Relaxed structures from a DFT study of the gas-phase protolysis ZnCl2 + HN(CH3)2 → Zn(N(CH3)2)Cl + HCl

They can include metastable forms and fragments. Learned potentials proposed many of the starting structures.

A free molecule (2 C, 1 Cl, 6 H, 1 N and 1 Zn atoms, singlet), relaxed in ωB97X-D3(BJ):
11
pbc="F F F"
Zn -1.239 1.483 0.461
C 1.183 -0.035 0.656
H 1.288 -1.019 1.156
H 1.992 0.035 -0.1
H 1.377 0.74 1.415
N -0.128 0.125 0.063
C -0.421 -0.881 -0.936
H -0.388 -1.904 -0.508
H 0.304 -0.856 -1.776
H -1.426 -0.739 -1.366
Cl -2.542 3.05 0.936

The reactants' complex (2 C, 2 Cl, 7 H, 1 N and 1 Zn atoms, singlet), relaxed in ωB97X-D3(BJ):
13
pbc="F F F"
Zn -1.394 1.287 -0.443
Cl -2.786 0.534 1.01
Cl -1.018 2.701 -2.015
C 0.037 -1.274 -0.633
H -0.76 -1.651 0.024
H -0.317 -1.308 -1.673
H 0.925 -1.921 -0.533
N 0.337 0.12 -0.26
H 0.997 0.511 -0.927
C 0.896 0.226 1.1
H 1.792 -0.406 1.221
H 0.129 -0.091 1.821
H 1.162 1.272 1.308
